Relaxed crystal structures

BeSnN2 (I-42d), relaxed in r2SCAN+rVV10:
{"group": "I-42d", "cell": {"a": 4.423, "c": 8.943}, "sites": [["Be", "4a", 0, 0, 0], ["Sn", "4b", 0, 0, 0.5], ["N", "8d", 0.1971, 0.25, 0.125]]}

HfSnN2 (R-3m), relaxed in r2SCAN+rVV10:
{"group": "R-3m", "cell": {"a": 3.268, "c": 18.009}, "sites": [["Sn", "3a", 0, 0, 0], ["Hf", "3b", 0, 0, 0.5], ["N", "6c", 0, 0, 0.2308]]}

ZnSnN2 (Pmc21), relaxed in r2SCAN+rVV10:
{"group": "Pmc2_1", "cell": {"a": 3.366, "b": 5.803, "c": 5.458}, "sites": [["Zn", "2a", 0, 0.332, 0], ["Sn", "2b", 0.5, 0.8273, 0.0015], ["N", "2a", 0, 0.3394, 0.3742], ["N", "2b", 0.5, 0.8339, 0.3807]]}
